Relaxed structures from a DFT study of Si on As's site at the As core of the 30° Shockley partial in GaAs (F-43m)

They can include metastable forms and reference structures, such as a clean host or a free molecule. Learned potentials proposed many of the starting structures, and made any amorphous part.

The defect in the dipole's cell (As287Ga288Si, charge -2, net moment 1 μB), relaxed in r2SCAN:
576
Lattice="21.4436 -19.6645 0.9696 20.3312 19.6645 -0.8532 0 0 16.0337" pbc="T T T"
As 12.493 9.407 -0.363
Ga 28.727 10.232 -0.283
As 17.193 6.13 -0.187
As 24.151 6.123 -0.152
Ga 19.512 6.94 -0.153
Ga 26.457 6.941 -0.204
As 19.489 9.394 -0.164
As 26.429 9.39 -0.207
Ga 14.827 10.214 -0.235
Ga 21.806 10.21 -0.156
As 14.854 12.676 -0.206
Ga 24.215 3.672 -0.099
As 21.809 12.663 -0.12
Ga 17.186 13.487 -0.131
Ga 24.121 13.484 -0.147
As 24.148 15.936 -0.072
Ga 15.197 0.397 0.047
As 17.248 15.942 -0.044
Ga 19.58 16.776 -0.016
As 12.958 -0.457 0.094
Ga 26.858 -2.857 0.235
Ga 12.975 -2.911 0.281
As 31.642 -3.583 0.394
Ga 10.739 -6.298 0.472
Ga 31.622 -6.065 0.493
As 10.751 -3.902 0.459
As 8.398 -7.005 0.599
Ga 6.118 -2.889 0.716
Ga 33.999 -2.806 0.861
As 6.142 -0.419 0.87
Ga 3.911 0.433 0.978
As 41.203 -0.424 1.108
Ga 38.922 0.412 1.165
As 4.223 2.882 1.21
As 34.161 -0.364 1.28
Ga 6.594 3.679 1.278
As 6.638 6.143 1.377
Ga 34.489 3.747 1.508
As 34.529 6.187 1.539
Ga 8.985 6.929 1.55
Ga 11.327 10.255 1.614
As 9.576 -0.624 1.715
As 11.421 2.794 1.664
As 32.189 2.996 1.676
As 13.687 6.124 1.715
Ga 29.909 7 1.674
As 29.894 9.435 1.697
Ga 13.731 3.661 1.786
As 27.622 6.136 1.792
Ga 16.012 6.941 1.801
As 16 9.4 1.782
As 22.965 9.392 1.843
Ga 18.325 10.212 1.838
Ga 25.275 10.21 1.806
As 25.272 12.659 1.838
As 18.433 2.856 1.904
As 25.38 2.857 1.91
Ga 20.741 3.671 1.916
Ga 27.677 3.681 1.85
As 20.68 6.125 1.86
Ga 22.992 6.94 1.852
As 18.34 12.669 1.875
Ga 20.662 13.488 1.895
As 23.218 -0.42 2.048
As 30.04 -0.407 1.954
Ga 11.758 0.364 2.04
Ga 25.517 0.404 2.009
As 20.711 15.943 1.979
Ga 23.03 16.775 1.958
As 16.301 -0.42 2.094
Ga 18.585 0.405 2.059
As 18.727 -16.789 2.211
Ga 21.042 -15.959 2.179
As 21.043 -3.686 2.19
Ga 16.409 -2.873 2.21
Ga 23.353 -2.871 2.191
As 21.107 -13.503 2.254
Ga 16.5 -12.669 2.313
Ga 23.43 -12.686 2.265
As 16.504 -10.22 2.336
As 23.451 -10.228 2.291
Ga 18.813 -9.406 2.292
Ga 25.776 -9.414 2.336
As 18.791 -6.954 2.274
As 25.767 -6.956 2.307
Ga 14.161 -6.159 2.345
Ga 21.101 -6.139 2.257
As 14.122 -3.712 2.291
As 28.05 -3.677 2.284
Ga 30.371 -2.819 2.32
Ga 28.092 -6.134 2.377
Ga 9.577 -2.989 2.395
Ga 32.168 0.656 2.377
As 30.449 -10.256 2.481
Ga 11.884 -9.449 2.464
As 11.874 -7.017 2.487
As 32.792 -6.932 2.534
Ga 7.246 -6.184 2.618
As 7.264 -3.746 2.672
Ga 35.134 -6.149 2.757
As 35.189 -3.691 2.844
Ga 7.523 0.382 2.759
Ga 37.546 -2.89 2.94
As 2.813 -0.425 2.977
Ga 0.539 0.418 3.039
As 37.784 -0.437 3.153
Ga 35.504 0.365 3.249
As 7.803 2.813 3.269
As 35.616 2.854 3.463
Ga 10.177 3.581 3.596
As 10.164 6.072 3.584
Ga 33.381 6.992 3.565
As 12.494 9.406 3.645
Ga 31.083 3.85 3.691
As 31.051 6.264 3.682
Ga 12.491 6.928 3.693
Ga 28.74 10.235 3.721
As 14.93 2.851 3.834
As 28.84 2.863 3.842
As 17.191 6.126 3.822
Ga 26.464 6.954 3.801
As 19.492 9.395 3.844
As 26.435 9.403 3.8
Ga 14.826 10.22 3.774
As 14.847 12.684 3.805
As 21.915 2.854 3.932
Ga 17.247 3.669 3.887
Ga 24.216 3.673 3.908
As 24.159 6.127 3.855
Ga 19.51 6.939 3.856
Ga 21.809 10.214 3.852
As 21.821 12.669 3.886
Ga 17.181 13.489 3.883
Ga 24.138 13.493 3.86
As 24.186 15.949 3.93
Ga 22.056 0.402 4.043
Ga 28.911 0.383 3.979
As 17.236 15.944 3.976
Ga 19.568 16.775 3.999
As 12.793 -0.441 4.129
As 19.764 -0.417 4.065
As 26.626 -0.42 4.057
Ga 15.086 0.402 4.062
As 22.184 -16.784 4.176
Ga 17.578 -15.964 4.234
Ga 24.52 -15.958 4.189
As 17.576 -3.69 4.217
As 24.53 -3.691 4.22
Ga 19.874 -2.869 4.184
As 17.641 -13.506 4.301
As 24.587 -13.5 4.272
Ga 19.953 -12.685 4.267
Ga 26.923 -12.689 4.339
As 19.967 -10.228 4.294
Ga 22.284 -9.412 4.292
As 15.328 -6.963 4.341
As 22.266 -6.957 4.272
Ga 17.629 -6.14 4.279
Ga 24.586 -6.145 4.296
Ga 12.944 -2.891 4.283
Ga 26.846 -2.865 4.253
As 13.051 -10.24 4.444
As 26.952 -10.224 4.354
Ga 15.35 -9.408 4.352
As 29.298 -6.933 4.408
As 31.657 -3.582 4.399
Ga 29.287 -9.409 4.459
Ga 10.69 -6.15 4.474
Ga 31.628 -6.066 4.5
As 10.652 -3.694 4.471
As 8.393 -6.987 4.607
Ga 6.178 -2.891 4.724
As 6.387 -0.429 4.82
Ga 34.038 -2.845 4.855
Ga 4.08 0.409 4.934
Ga 32.252 0.651 4.861
As 41.152 -0.425 5.138
Ga 38.867 0.413 5.208
As 4.252 2.87 5.206
As 34.373 -0.431 5.277
Ga 6.613 3.658 5.273
As 6.651 6.129 5.37
Ga 34.51 3.752 5.486
As 34.537 6.191 5.546
As 32.227 2.976 5.639
Ga 8.992 6.92 5.556
Ga 11.328 10.254 5.622
As 11.397 2.797 5.687
As 13.681 6.117 5.727
Ga 29.904 7.014 5.712
As 29.891 9.448 5.718
Ga 13.721 3.65 5.804
Ga 27.668 3.688 5.828
As 27.618 6.143 5.8
Ga 16.008 6.938 5.81
As 16 9.398 5.788
Ga 18.326 10.21 5.845
Ga 25.273 10.208 5.816
As 30.24 -0.35 5.948
As 18.433 2.856 5.913
As 25.374 2.858 5.919
Ga 20.742 3.67 5.925
As 20.681 6.124 5.867
Ga 22.992 6.939 5.858
As 22.963 9.391 5.852
As 18.347 12.666 5.88
As 25.267 12.655 5.852
Ga 20.669 13.49 5.899
Ga 18.581 0.404 6.044
Ga 25.48 0.404 6.047
As 20.726 15.945 5.978
Ga 23.048 16.782 5.957
As 16.293 -0.418 6.066
As 23.192 -0.422 6.075
Ga 11.599 0.367 6.121
As 18.717 -16.788 6.224
Ga 21.037 -15.959 6.192
As 21.038 -3.687 6.204
Ga 16.399 -2.87 6.207
Ga 23.347 -2.872 6.204
As 21.105 -13.502 6.264
Ga 16.506 -12.665 6.32
Ga 23.428 -12.681 6.275
As 16.505 -10.217 6.348
As 23.453 -10.223 6.3
Ga 18.813 -9.404 6.303
Ga 25.78 -9.409 6.346
As 18.788 -6.952 6.288
As 25.776 -6.948 6.315
Ga 14.157 -6.15 6.345
Ga 21.098 -6.139 6.269
As 14.109 -3.701 6.286
As 28.074 -3.658 6.288
Ga 30.399 -2.783 6.318
Ga 11.878 -9.43 6.447
As 11.863 -6.993 6.446
Ga 28.104 -6.121 6.384
As 30.451 -10.262 6.488
As 32.789 -6.933 6.545
Ga 7.24 -6.189 6.638
Ga 9.541 -2.964 6.561
As 7.243 -3.755 6.715
Ga 35.129 -6.148 6.776
As 35.174 -3.689 6.879
As 2.88 -0.416 6.925
Ga 7.411 0.398 6.929
Ga 37.527 -2.879 6.96
As 9.583 -0.601 7.044
Ga 0.593 0.416 7.001
As 37.701 -0.419 7.204
Ga 35.409 0.444 7.336
As 7.768 2.834 7.298
As 35.6 2.901 7.482
Ga 10.157 3.577 7.623
As 10.158 6.07 7.599
Ga 33.374 6.996 7.567
Ga 31.084 3.732 7.676
As 31.07 6.183 7.679
Ga 12.486 6.927 7.703
As 12.494 9.405 7.654
Ga 28.727 10.242 7.734
As 14.937 2.844 7.846
As 28.812 2.887 7.84
As 17.192 6.13 7.83
Ga 26.458 6.944 7.813
As 26.43 9.394 7.81
Ga 14.828 10.214 7.782
As 14.856 12.676 7.811
Ga 28.997 0.443 7.912
As 21.911 2.852 7.943
Ga 17.245 3.674 7.895
Ga 24.214 3.673 7.918
As 24.152 6.125 7.865
Ga 19.511 6.94 7.864
As 19.49 9.395 7.853
Ga 21.807 10.212 7.861
As 21.814 12.667 7.897
Ga 17.188 13.487 7.885
Ga 24.127 13.491 7.872
As 24.162 15.943 7.946
As 26.698 -0.408 8.032
As 17.253 15.943 7.972
Ga 19.587 16.776 8
As 12.893 -0.434 8.117
As 19.723 -0.416 8.08
Ga 15.154 0.393 8.07
Ga 22.021 0.399 8.061
As 22.198 -16.786 8.176
Ga 17.58 -15.959 8.249
Ga 24.534 -15.964 8.189
As 17.556 -3.684 8.226
As 24.54 -3.684 8.225
Ga 19.858 -2.868 8.193
As 17.641 -13.502 8.311
As 24.593 -13.505 8.272
Ga 19.953 -12.683 8.277
Ga 26.931 -12.704 8.339
As 19.971 -10.227 8.301
Ga 22.287 -9.41 8.3
As 22.272 -6.954 8.279
Ga 17.615 -6.136 8.288
Ga 24.592 -6.139 8.302
Ga 12.951 -2.888 8.295
Ga 26.859 -2.857 8.252
As 13.031 -10.223 8.446
As 26.954 -10.235 8.359
Ga 15.338 -9.405 8.36
As 15.311 -6.956 8.35
As 29.294 -6.936 8.416
As 31.642 -3.584 8.411
Ga 29.286 -9.413 8.465
Ga 10.73 -6.249 8.492
Ga 31.623 -6.067 8.51
As 10.716 -3.844 8.496
As 8.398 -6.992 8.62
Ga 6.136 -2.871 8.751
Ga 33.999 -2.807 8.878
As 6.218 -0.407 8.918
Ga 3.962 0.419 8.985
As 41.217 -0.424 9.117
Ga 38.932 0.411 9.177
As 4.231 2.875 9.226
As 34.159 -0.365 9.297
Ga 6.599 3.666 9.299
As 6.643 6.134 9.389
Ga 34.489 3.748 9.523
As 34.528 6.188 9.553
Ga 8.988 6.924 9.568
Ga 11.328 10.253 9.631
As 11.411 2.79 9.7
As 32.189 2.996 9.692
As 13.684 6.122 9.735
Ga 29.909 7.003 9.689
As 29.893 9.439 9.712
Ga 13.721 3.657 9.809
As 27.622 6.137 9.808
Ga 16.009 6.939 9.819
As 15.999 9.399 9.8
Ga 25.272 10.208 9.824
As 18.427 2.855 9.922
As 25.38 2.857 9.926
Ga 20.737 3.669 9.934
Ga 27.677 3.682 9.867
As 20.678 6.122 9.877
Ga 22.989 6.938 9.87
As 22.962 9.39 9.861
Ga 18.324 10.212 9.855
As 18.341 12.669 9.892
As 25.267 12.656 9.858
Ga 20.663 13.489 9.912
As 9.51 -0.614 9.974
As 30.041 -0.407 9.97
Ga 25.517 0.404 10.024
As 20.716 15.944 9.995
Ga 23.037 16.778 9.978
As 16.264 -0.415 10.122
As 23.218 -0.42 10.062
Ga 11.698 0.357 10.11
Ga 18.558 0.403 10.079
As 18.731 -16.79 10.226
Ga 21.047 -15.961 10.195
As 21.041 -3.686 10.205
Ga 16.39 -2.866 10.229
Ga 23.352 -2.871 10.207
As 21.11 -13.505 10.269
Ga 16.5 -12.668 10.329
Ga 23.433 -12.688 10.28
As 23.452 -10.229 10.306
Ga 18.812 -9.405 10.307
Ga 25.778 -9.416 10.35
As 18.789 -6.953 10.288
As 25.768 -6.958 10.322
Ga 21.1 -6.138 10.273
As 14.099 -3.692 10.312
As 28.051 -3.678 10.3
Ga 30.371 -2.82 10.336
As 16.504 -10.219 10.35
Ga 14.149 -6.143 10.364
Ga 28.093 -6.135 10.393
Ga 32.168 0.656 10.393
As 30.45 -10.26 10.497
Ga 11.879 -9.432 10.478
As 11.861 -6.996 10.505
Ga 9.557 -2.968 10.492
As 32.793 -6.933 10.55
Ga 7.239 -6.186 10.644
As 7.253 -3.753 10.71
Ga 35.135 -6.149 10.773
As 35.19 -3.691 10.86
Ga 7.519 0.386 10.927
Ga 37.548 -2.89 10.955
As 2.834 -0.421 10.986
Ga 0.555 0.416 11.047
As 37.787 -0.436 11.164
Ga 35.506 0.366 11.261
As 7.788 2.832 11.31
As 35.617 2.854 11.477
Ga 10.168 3.582 11.633
As 10.162 6.074 11.606
Ga 33.381 6.992 11.576
Ga 31.083 3.85 11.707
As 31.051 6.264 11.697
Ga 12.488 6.929 11.712
As 12.494 9.407 11.663
Ga 28.738 10.231 11.739
As 17.187 6.123 11.84
Ga 26.463 6.951 11.818
As 26.433 9.399 11.817
Ga 14.825 10.22 11.791
As 14.847 12.684 11.822
As 14.921 2.846 11.856
As 21.914 2.853 11.948
As 28.84 2.863 11.858
Ga 17.239 3.665 11.906
Ga 24.215 3.671 11.924
As 24.158 6.125 11.871
Ga 19.506 6.937 11.873
As 19.489 9.393 11.861
Ga 21.806 10.211 11.869
As 21.817 12.666 11.905
Ga 17.18 13.489 11.899
Ga 24.132 13.491 11.88
Ga 28.911 0.383 11.995
As 17.235 15.945 11.992
As 24.179 15.946 11.955
Ga 19.567 16.776 12.013
As 19.762 -0.418 12.073
As 26.627 -0.421 12.071
Ga 15.045 0.394 12.107
Ga 22.054 0.401 12.055
As 22.187 -16.785 12.192
Ga 17.58 -15.965 12.248
Ga 24.523 -15.96 12.205
As 17.572 -3.69 12.228
As 24.53 -3.692 12.235
Ga 19.87 -2.87 12.198
As 12.739 -0.426 12.22
As 17.642 -13.506 12.315
As 24.589 -13.501 12.286
Ga 19.954 -12.686 12.281
As 19.968 -10.229 12.308
Ga 22.285 -9.413 12.307
As 22.267 -6.958 12.286
Ga 17.627 -6.14 12.293
Ga 24.586 -6.146 12.311
Ga 12.922 -2.875 12.314
Ga 26.847 -2.865 12.268
Ga 26.925 -12.69 12.351
As 26.952 -10.225 12.368
Ga 15.349 -9.407 12.365
As 15.326 -6.961 12.351
As 29.298 -6.933 12.424
As 31.658 -3.582 12.415
As 13.05 -10.24 12.451
Ga 29.287 -9.409 12.474
Ga 10.687 -6.15 12.512
Ga 31.629 -6.066 12.516
As 10.643 -3.704 12.544
As 8.391 -6.995 12.628
Ga 6.17 -2.896 12.763
Ga 34.039 -2.844 12.871
As 6.329 -0.433 12.911
Ga 32.253 0.651 12.876
Ga 4.047 0.414 12.98
As 41.153 -0.423 13.145
Ga 38.868 0.413 13.219
As 4.243 2.874 13.229
As 34.375 -0.43 13.292
Ga 6.6 3.678 13.3
As 6.644 6.143 13.391
Ga 34.511 3.752 13.501
As 34.537 6.19 13.559
Ga 8.989 6.928 13.573
Ga 11.327 10.256 13.639
As 11.39 2.778 13.713
As 32.227 2.976 13.655
As 13.678 6.115 13.746
Ga 29.903 7.009 13.729
As 29.892 9.441 13.734
Ga 13.706 3.646 13.82
Ga 27.668 3.686 13.845
As 27.617 6.14 13.816
Ga 16.004 6.936 13.827
As 15.998 9.396 13.805
Ga 25.269 10.201 13.833
As 18.434 2.854 13.928
As 25.373 2.856 13.935
Ga 20.742 3.669 13.941
As 20.679 6.122 13.884
Ga 22.99 6.935 13.875
As 22.96 9.386 13.868
Ga 18.323 10.208 13.862
As 25.26 12.646 13.87
As 18.343 12.665 13.897
Ga 20.664 13.487 13.917
As 30.24 -0.35 13.964
As 20.715 15.942 13.996
Ga 23.034 16.78 13.976
As 16.31 -0.425 14.076
As 23.193 -0.423 14.086
Ga 18.591 0.403 14.056
Ga 25.481 0.403 14.061
As 18.716 -16.788 14.239
Ga 21.036 -15.959 14.206
As 21.039 -3.688 14.217
Ga 16.403 -2.876 14.224
Ga 23.348 -2.874 14.218
As 21.105 -13.502 14.279
Ga 16.506 -12.666 14.334
Ga 23.428 -12.681 14.29
As 23.452 -10.223 14.315
Ga 18.814 -9.405 14.317
As 18.789 -6.954 14.301
As 25.776 -6.948 14.331
Ga 21.099 -6.14 14.284
As 14.116 -3.71 14.296
As 28.074 -3.658 14.304
Ga 30.399 -2.783 14.335
Ga 11.505 0.338 14.258
As 16.506 -10.218 14.361
Ga 25.78 -9.409 14.361
Ga 14.161 -6.157 14.36
Ga 28.104 -6.12 14.399
As 30.45 -10.257 14.505
Ga 11.883 -9.449 14.462
As 11.874 -7.019 14.461
As 32.789 -6.931 14.562
Ga 9.538 -2.924 14.635
Ga 7.232 -6.202 14.655
As 7.25 -3.777 14.739
Ga 35.129 -6.147 14.793
As 35.174 -3.688 14.896
Ga 37.526 -2.878 14.976
As 2.841 -0.417 14.955
Ga 0.566 0.418 15.023
Ga 7.419 0.39 14.981
As 37.702 -0.418 15.219
Si 9.517 -0.62 15.26
As 7.747 2.843 15.319
Ga 35.409 0.444 15.351
As 35.599 2.901 15.498
Ga 10.139 3.588 15.625
As 10.154 6.078 15.617
Ga 33.376 6.988 15.585
Ga 31.084 3.73 15.693
As 31.071 6.18 15.696
Ga 12.484 6.93 15.719
Ga 28.997 0.442 15.929
As 14.942 2.844 15.857
As 28.812 2.886 15.857
Ga 17.249 3.674 15.91
As 26.697 -0.409 16.049
As 21.913 2.851 15.959
As 19.736 -0.418 16.092
Ga 22.029 0.398 16.075
As 22.189 -16.784 16.195
Ga 24.524 -15.959 16.206
As 17.565 -3.69 16.24
As 24.539 -3.684 16.241
Ga 19.865 -2.87 16.208
Ga 17.579 -15.959 16.265
As 17.64 -13.501 16.327
As 24.589 -13.5 16.291
Ga 19.953 -12.683 16.293
As 19.97 -10.227 16.318
Ga 22.287 -9.41 16.317
As 22.272 -6.954 16.295
Ga 17.621 -6.141 16.304
Ga 24.592 -6.14 16.318
Ga 26.926 -12.695 16.359
As 26.952 -10.228 16.378
Ga 15.341 -9.413 16.375
As 15.318 -6.965 16.363
As 29.294 -6.933 16.434
As 13.036 -10.234 16.463
Ga 29.285 -9.409 16.482
